Relaxed structures: P42/nmc ZrO2(001) on F-43m CuCl(100)

2 cells of ZrO2(001) on 2 of CuCl(100), with [1-10] along [001]; the film is strained by +4.8% and +4.8% in the plane and −1.6% along its normal. The learned potential PET-MAD placed the film on the substrate, for up to three pairs of terminations. DFT then relaxed up to 6 Å on each side of the interface, with the rest of the substrate held and the rest of the film rigid, and the same atoms of each slab alone.

The interface (18 Cl, 18 Cu, 28 O and 14 Zr atoms), relaxed in r2SCAN+rVV10:
78
Lattice="3.7683 3.7683 0 -3.7683 3.7683 0 0 0 56" pbc="T T F"
Cl 0.422 5.657 7.615
Cu -1.694 5.67 7.828
Cl -0.04 1.899 7.861
Cu 3.594 3.607 9.023
Cu -0.208 3.972 9.037
Cl -1.949 3.753 10.487
Cl 1.825 3.786 10.47
Cu -1.869 1.872 11.806
Cu 1.898 1.898 11.765
Cl 0 1.884 13.123
Cl 0 5.652 13.123
Cu 0 0 14.455
Cu 0 3.768 14.455
Cl -1.884 3.768 15.787
Cl 1.884 3.768 15.787
Cu -1.884 1.884 17.12
Cu 1.884 1.884 17.12
Cl 0 1.884 18.452
Cl 0 5.652 18.452
Cu 0 0 19.784
Cu 0 3.768 19.784
Cl -1.884 3.768 21.116
Cl 1.884 3.768 21.116
Cu -1.884 1.884 22.449
Cu 1.884 1.884 22.449
Cl 0 1.884 23.781
Cl 0 5.652 23.781
Cu -3.237 3.584 25.111
Cu -0.417 3.591 25.168
Cl 1.821 3.993 26.224
Cl -1.878 4.49 26.628
Cu -1.896 2.293 26.956
Cu 1.731 2.82 28.227
Cl -0.319 2.142 28.863
Cl 0.046 6.306 28.998
Cu 0.208 4.135 29.779
O -1.652 4.311 30.795
O 1.832 4.284 30.883
Zr 2.002 2.436 31.604
Zr -1.744 2.481 31.561
O 0.108 2.089 32.388
O 0.137 6.007 32.363
O 1.985 3.381 33.532
O -1.75 3.464 33.481
Zr 0.134 3.138 34.33
Zr 0.16 6.932 34.309
O -0.132 1.285 35.186
O -0.089 5.072 35.164
O -2.401 3.173 36.103
O 1.322 3.162 36.124
Zr 1.01 1.283 37.021
Zr 1.01 5.051 37.021
O -0.875 1.283 38.003
O -0.875 5.051 38.003
O -2.756 3.166 38.595
O 1.012 3.166 38.595
Zr -0.874 3.165 39.581
Zr 2.895 3.165 39.581
O -0.876 1.281 40.564
O -0.876 5.049 40.564
O -2.763 3.165 41.153
O 1.005 3.165 41.153
Zr 1.01 1.283 42.138
Zr 1.01 5.051 42.138
O -0.873 0.93 43.035
O -0.873 4.699 43.035
O 1.023 2.342 44.014
O 1.023 6.111 44.014
Zr -0.891 2.066 44.866
Zr -0.891 5.834 44.866
O -0.615 3.983 45.659
O 3.153 3.983 45.659
O -1.871 2.09 46.823
O 1.898 2.09 46.823
Zr -1.574 3.973 47.585
Zr 2.194 3.973 47.585
O -3.545 3.972 48.391
O 0.223 3.972 48.391

The strained slab of P42/nmc ZrO2(001) alone (28 O and 14 Zr atoms), relaxed in r2SCAN+rVV10:
42
Lattice="3.7683 3.7683 0 -3.7683 3.7683 0 0 0 30.72" pbc="T T F"
O -0.14 0.516 6.558
O -0.138 4.284 6.559
Zr -0.138 2.485 7.356
Zr -0.138 6.253 7.356
O -2.021 2.197 8.123
O 1.747 2.196 8.124
O -0.127 3.437 9.283
O -0.128 7.206 9.283
Zr -2.043 3.169 10.086
Zr 1.726 3.168 10.086
O -1.77 5.079 10.934
O 1.998 5.08 10.934
O 0.57 3.184 11.898
O 0.57 6.953 11.897
Zr 0.924 1.3 12.801
Zr 0.924 5.068 12.801
O -0.96 1.3 13.784
O -0.96 5.069 13.784
O -2.842 3.183 14.376
O 0.926 3.183 14.376
Zr -0.959 3.182 15.361
Zr 2.809 3.182 15.361
O -0.962 1.298 16.344
O -0.962 5.066 16.344
O -2.849 3.182 16.934
O 0.92 3.182 16.934
Zr 0.924 1.3 17.919
Zr 0.924 5.068 17.919
O -0.959 4.716 18.815
O 2.809 4.716 18.815
O 0.937 2.36 19.794
O 0.937 6.128 19.794
Zr -0.976 2.083 20.646
Zr -0.976 5.851 20.646
O -0.701 4 21.44
O 3.067 4 21.44
O -1.956 2.107 22.604
O 1.812 2.107 22.604
Zr -1.66 3.99 23.366
Zr 2.108 3.99 23.366
O 0.138 0.221 24.172
O 0.138 3.989 24.172

The interface (18 Cl, 18 Cu, 28 O and 14 Zr atoms), relaxed in r2SCAN+rVV10:
78
Lattice="3.7683 3.7683 0 -3.7683 3.7683 0 0 0 56" pbc="T T F"
Cl -0.596 1.895 6.551
Cu -0.149 0.659 8.295
Cu -0.17 3.131 8.306
Cl 1.725 3.617 9.4
Cl -2.046 3.944 9.416
Cu -1.687 1.894 10.239
Cu 1.918 1.921 11.068
Cl -0.129 1.885 12.002
Cl 0.16 5.652 11.988
Cu 0 0 13.304
Cu 0 3.768 13.304
Cl -1.884 3.768 14.636
Cl 1.884 3.768 14.636
Cu -1.884 1.884 15.968
Cu 1.884 1.884 15.968
Cl 0 1.884 17.3
Cl 0 5.652 17.3
Cu 0 0 18.633
Cu 0 3.768 18.633
Cl -1.884 3.768 19.965
Cl 1.884 3.768 19.965
Cu -1.884 1.884 21.297
Cu 1.884 1.884 21.297
Cl 0 1.884 22.63
Cl 0 5.652 22.63
Cu 0 0 23.962
Cu 0 3.768 23.962
Cl -1.885 3.695 25.281
Cl 1.883 3.781 25.294
Cu -1.893 5.55 26.537
Cu 1.871 5.548 26.745
Cl 0.045 2.139 27.884
Cl -0.064 5.905 27.892
Cu 0.126 1.861 29.984
Cu -0.144 5.662 29.998
Cl -1.897 3.731 30.521
O -0.046 1.83 31.851
O -0.004 5.612 31.868
Zr -0.103 3.677 32.634
Zr 0.042 7.455 32.658
O 1.85 3.86 33.337
O -1.904 4.065 33.573
O -0.043 2.581 34.495
O 0.005 6.396 34.533
Zr 1.816 2.848 35.304
Zr -1.92 2.888 35.389
O -1.651 4.749 36.245
O 2.065 4.7 36.18
O 0.59 2.846 37.111
O 0.646 6.624 37.145
Zr 0.951 0.968 38.043
Zr 0.951 4.736 38.043
O -0.934 0.968 39.026
O -0.934 4.737 39.026
O -2.816 2.851 39.618
O 0.953 2.851 39.618
Zr -0.933 2.85 40.603
Zr 2.836 2.85 40.603
O -0.935 0.966 41.587
O -0.935 4.734 41.587
O -2.822 2.85 42.176
O 0.946 2.85 42.176
Zr 0.951 0.968 43.161
Zr 0.951 4.736 43.161
O -0.932 4.384 44.057
O 2.836 4.384 44.057
O 0.964 2.027 45.036
O 0.964 5.796 45.036
Zr -0.95 1.751 45.888
Zr -0.95 5.519 45.888
O -0.674 3.668 46.682
O 3.094 3.668 46.682
O -1.93 5.543 47.846
O 1.839 5.543 47.846
Zr -1.633 3.658 48.608
Zr 2.135 3.658 48.608
O -3.604 3.657 49.414
O 0.164 3.657 49.414
